Relaxed structures: Im-3m Na(110) on P2/c Lu2WO6(001)

6 cells of Na(110) on 2 of Lu2WO6(001), with [1-1-1] along [100]; the film is strained by +2.9% and +1.7% in the plane and −1.7% along its normal. The learned potential PET-MAD placed the film on the substrate, for up to three pairs of terminations. DFT then relaxed up to 6 Å on each side of the interface, with the rest of the substrate held and the rest of the film rigid, and the same atoms of each slab alone.

The interface (Lu32Na24O96W16), relaxed in r2SCAN+rVV10:
168
Lattice="0 7.4543 0 -10.4172 0 0 0 0 46.08" pbc="T T F"
O -8.381 0.87 6.899
O -3.172 0.87 6.899
O -10.351 6.546 8.061
O -5.143 6.546 8.061
W -9.089 0.436 8.388
W -3.881 0.436 8.388
Lu -9.206 4.472 8.386
Lu -3.997 4.472 8.386
O -9.921 2.238 8.461
O -4.712 2.238 8.461
O -7.967 6.17 8.479
O -2.759 6.17 8.479
O -7.777 0.897 9.782
O -2.568 0.897 9.782
O -5.289 4.483 9.943
O -0.08 4.483 9.943
Lu -6.498 6.3 9.981
Lu -1.29 6.3 9.981
Lu -6.154 2.369 10.187
Lu -0.946 2.369 10.187
O -7.966 4.023 10.152
O -2.758 4.023 10.152
O -10.323 0.431 10.354
O -5.114 0.431 10.354
W -9.165 4.483 11.618
W -3.957 4.483 11.618
O -7.959 6.103 11.646
O -2.751 6.103 11.646
O -9.731 2.741 11.66
O -4.522 2.741 11.66
Lu -8.83 0.678 11.885
Lu -3.621 0.678 11.885
O -5.309 5.643 12.073
O -0.101 5.643 12.073
O -7.079 2.046 12.262
O -1.87 2.046 12.262
O -8.594 4.286 13.356
O -3.386 4.286 13.356
O -10.252 0.738 13.541
O -5.043 0.738 13.541
Lu -6.849 5.606 13.645
Lu -1.641 5.606 13.645
O -7.62 0.177 13.914
O -2.411 0.177 13.914
W -6.485 1.838 14.011
W -1.277 1.838 14.011
O -5.936 3.596 14.012
O -0.727 3.596 14.012
O -5.394 5.966 15.222
O -0.185 5.966 15.222
O -7.913 2.248 15.267
O -2.705 2.248 15.267
Lu -9.175 0.15 15.482
Lu -3.966 0.15 15.482
Lu -9.46 3.877 15.482
Lu -4.252 3.877 15.482
O -5.394 1.788 15.743
O -0.185 1.788 15.743
O -7.913 5.506 15.698
O -2.705 5.506 15.698
O -5.936 4.158 16.953
O -0.727 4.158 16.953
W -6.485 5.916 16.954
W -1.277 5.916 16.954
O -7.62 0.123 17.051
O -2.411 0.123 17.051
Lu -6.849 2.148 17.32
Lu -1.641 2.148 17.32
O -10.252 7.016 17.424
O -5.043 7.016 17.424
O -8.594 3.468 17.609
O -3.386 3.468 17.609
O -7.032 5.717 18.721
O -1.823 5.717 18.721
O -5.374 2.169 18.906
O -0.165 2.169 18.906
Lu -8.777 7.037 19.01
Lu -3.568 7.037 19.01
O -8.006 1.608 19.279
O -2.797 1.608 19.279
W -9.141 3.269 19.377
W -3.932 3.269 19.377
O -9.69 5.027 19.377
O -4.481 5.027 19.377
O -7.712 3.679 20.632
O -2.504 3.679 20.632
O -10.232 7.397 20.587
O -5.023 7.397 20.587
Lu -6.451 1.581 20.848
Lu -1.242 1.581 20.848
Lu -6.166 5.308 20.848
Lu -0.957 5.308 20.848
O -10.232 3.219 21.108
O -5.023 3.219 21.108
O -7.712 6.937 21.063
O -2.504 6.937 21.063
O -9.69 5.589 22.319
O -4.481 5.589 22.319
W -9.141 7.347 22.319
W -3.932 7.347 22.319
O -8.006 1.554 22.416
O -2.797 1.554 22.416
Lu -8.777 3.579 22.685
Lu -3.568 3.579 22.685
O -5.374 0.992 22.789
O -0.165 0.992 22.789
O -7.032 4.899 22.974
O -1.823 4.899 22.974
O -8.573 7.156 24.09
O -3.339 7.157 24.081
O -10.261 3.57 24.285
O -5.057 3.576 24.275
Lu -6.833 1.033 24.406
Lu -1.609 1.044 24.413
O -7.651 3.065 24.706
O -2.437 3.063 24.698
W -6.462 4.688 24.715
W -1.246 4.695 24.71
O -5.927 6.462 24.724
O -0.714 6.473 24.732
O -5.354 1.35 25.954
O -0.143 1.366 26
O -7.806 5.212 26.125
O -2.592 5.203 26.106
Lu -9.488 6.802 26.104
Lu -4.25 6.779 26.06
Lu -9.114 2.944 26.339
Lu -3.912 2.918 26.322
O -7.884 0.843 26.491
O -2.681 0.849 26.517
O -5.238 4.662 26.466
O -0.014 4.688 26.468
W -6.466 1.306 27.795
W -1.277 1.338 27.829
O -7.425 3.046 27.769
O -2.274 3.053 27.768
O -5.615 6.974 27.803
O -0.525 6.991 27.846
Lu -6.632 5.044 27.896
Lu -1.435 4.996 27.891
O -4.973 2.247 28.325
O -10.249 2.364 28.359
O -7.221 0.834 29.34
O -2.027 0.974 29.434
Na -4.21 0.116 29.712
Na -8.449 2.71 29.844
Na -4.035 3.5 29.964
Na -1.011 2.754 30.646
Na -0.893 6.831 30.624
Na -7.854 6.689 30.789
Na -6.21 3.047 33.11
Na -2.722 5.183 33.154
Na -9.573 4.528 33.262
Na -2.806 1.531 33.449
Na -9.605 0.812 33.528
Na -5.936 6.682 33.517
Na -4.384 0.527 36.267
Na -7.857 1.77 36.267
Na -0.912 3.012 36.267
Na -4.384 4.254 36.267
Na -7.857 5.497 36.267
Na -0.912 6.739 36.267
Na -9.593 0.531 39.174
Na -2.648 1.774 39.174
Na -6.12 3.016 39.174
Na -9.593 4.258 39.174
Na -2.648 5.501 39.174
Na -6.12 6.743 39.174

The strained slab of Im-3m Na(110) alone (Na24), relaxed in r2SCAN+rVV10:
24
Lattice="0 7.4543 0 -10.4172 0 0 0 0 22.4" pbc="T T F"
Na -4.396 0.518 6.862
Na -7.863 1.757 6.866
Na -0.91 3.014 6.859
Na -4.393 4.249 6.858
Na -7.87 5.488 6.866
Na -0.917 6.736 6.861
Na -9.598 0.517 9.722
Na -2.654 1.77 9.719
Na -6.123 3.005 9.72
Na -9.598 4.238 9.731
Na -2.657 5.493 9.723
Na -6.132 6.731 9.726
Na -4.382 0.516 12.636
Na -7.855 1.759 12.636
Na -0.91 3.001 12.636
Na -4.382 4.243 12.636
Na -7.855 5.486 12.636
Na -0.91 6.728 12.636
Na -9.591 0.52 15.542
Na -2.646 1.763 15.542
Na -6.118 3.005 15.542
Na -9.591 4.247 15.542
Na -2.646 5.49 15.542
Na -6.118 6.732 15.542

The interface (Lu32Na24O96W16), relaxed in r2SCAN+rVV10:
168
Lattice="0 7.4543 0 -10.4172 0 0 0 0 44.8" pbc="T T F"
O -9.249 1.781 7.007
O -4.041 1.781 7.007
O -5.375 6.751 7.15
O -0.166 6.751 7.15
O -6.723 3.152 7.254
O -1.515 3.152 7.254
Lu -8.559 3.941 7.386
Lu -3.35 3.941 7.386
O -8.077 6.14 7.414
O -2.868 6.14 7.414
W -9.17 0.182 7.785
W -3.961 0.182 7.785
O -10.136 4.489 8.915
O -4.927 4.489 8.915
O -7.677 0.702 9.021
O -2.468 0.702 9.021
Lu -6.496 6.093 9.044
Lu -1.287 6.093 9.044
Lu -6.215 2.48 9.135
Lu -1.007 2.48 9.135
O -10.202 0.376 9.372
O -4.994 0.376 9.372
O -7.709 4.088 9.447
O -2.5 4.088 9.447
O -9.668 2.714 10.658
O -4.46 2.714 10.658
W -9.166 4.483 10.69
W -3.958 4.483 10.69
O -8.018 6.123 10.749
O -2.81 6.123 10.749
Lu -8.736 0.713 11.045
Lu -3.528 0.713 11.045
O -5.393 5.592 11.083
O -0.184 5.592 11.083
O -7.036 2.053 11.361
O -1.828 2.053 11.361
O -8.594 4.286 12.452
O -3.386 4.286 12.452
O -10.252 0.738 12.637
O -5.043 0.738 12.637
Lu -6.849 5.606 12.741
Lu -1.641 5.606 12.741
O -7.62 0.177 13.011
O -2.411 0.177 13.011
W -6.485 1.838 13.108
W -1.277 1.838 13.108
O -5.936 3.596 13.108
O -0.727 3.596 13.108
O -5.394 5.966 14.319
O -0.185 5.966 14.319
O -7.913 2.248 14.364
O -2.705 2.248 14.364
Lu -9.175 0.15 14.579
Lu -3.966 0.15 14.579
Lu -9.46 3.877 14.579
Lu -4.252 3.877 14.579
O -5.394 1.788 14.839
O -0.185 1.788 14.839
O -7.913 5.506 14.794
O -2.705 5.506 14.794
O -5.936 4.158 16.05
O -0.727 4.158 16.05
W -6.485 5.916 16.05
W -1.277 5.916 16.05
O -7.62 0.123 16.147
O -2.411 0.123 16.147
Lu -6.849 2.148 16.417
Lu -1.641 2.148 16.417
O -10.252 7.016 16.52
O -5.043 7.016 16.52
O -8.594 3.468 16.706
O -3.386 3.468 16.706
O -7.032 5.717 17.817
O -1.823 5.717 17.817
O -5.374 2.169 18.003
O -0.165 2.169 18.003
Lu -8.777 7.037 18.106
Lu -3.568 7.037 18.106
O -8.006 1.608 18.376
O -2.797 1.608 18.376
W -9.141 3.269 18.473
W -3.932 3.269 18.473
O -9.69 5.027 18.473
O -4.481 5.027 18.473
O -7.712 3.679 19.729
O -2.504 3.679 19.729
O -10.232 7.397 19.684
O -5.023 7.397 19.684
Lu -6.451 1.581 19.944
Lu -1.242 1.581 19.944
Lu -6.166 5.308 19.944
Lu -0.957 5.308 19.944
O -10.232 3.219 20.204
O -5.023 3.219 20.204
O -7.712 6.937 20.159
O -2.504 6.937 20.159
O -9.69 5.589 21.415
O -4.481 5.589 21.415
W -9.141 7.347 21.415
W -3.932 7.347 21.415
O -8.006 1.554 21.512
O -2.797 1.554 21.512
Lu -8.777 3.579 21.782
Lu -3.568 3.579 21.782
O -5.374 0.992 21.886
O -0.165 0.992 21.886
O -7.032 4.899 22.071
O -1.823 4.899 22.071
O -8.605 7.143 23.174
O -3.351 7.157 23.185
Lu -6.908 1 23.442
O -10.232 3.558 23.386
O -5.024 3.609 23.434
Lu -1.612 1.029 23.493
O -2.41 3.047 23.743
O -7.614 3.037 23.782
W -6.484 4.719 23.829
W -1.248 4.676 23.806
O -5.944 6.504 23.876
O -0.765 6.45 23.857
O -2.736 5.094 25.029
O -0.148 1.307 25.096
O -5.443 1.386 25.119
O -7.918 5.129 25.058
Lu -4.164 6.722 25.237
Lu -9.201 3.019 25.358
Lu -3.916 3.099 25.38
Lu -9.555 6.73 25.426
O -7.974 0.983 25.534
O -2.8 1.089 25.54
O -5.42 4.749 25.603
O -0.242 4.656 25.566
W -6.503 1.618 26.664
W -1.354 1.646 26.756
O -0.797 7.172 26.95
O -7.595 3.12 27.034
Lu -6.966 5.305 27.041
Lu -1.797 5.306 26.977
O -2.45 3.163 27.16
O -8.817 5.972 27.348
O -3.667 6.173 27.267
O -10.296 2.488 27.425
O -5.059 2.495 27.377
O -6.456 0.095 27.622
Na -9.078 0.417 28.461
Na -4.295 0.468 28.569
Na -9.198 4.1 28.73
Na -4.267 4.233 28.679
Na -1.426 7.084 29.495
Na -1.537 2.917 29.629
Na -6.613 6.564 31.497
Na -6.563 2.985 31.602
Na -3.201 4.75 32.034
Na -10.066 5.387 31.989
Na -3.283 0.959 32.138
Na -9.903 1.658 32.089
Na -8.352 0.66 34.861
Na -4.879 1.902 34.861
Na -1.407 3.145 34.861
Na -8.352 4.387 34.861
Na -4.879 5.63 34.861
Na -1.407 6.872 34.861
Na -3.143 0.664 37.768
Na -10.088 1.907 37.768
Na -6.616 3.149 37.768
Na -3.143 4.391 37.768
Na -10.088 5.634 37.768
Na -6.616 6.876 37.768
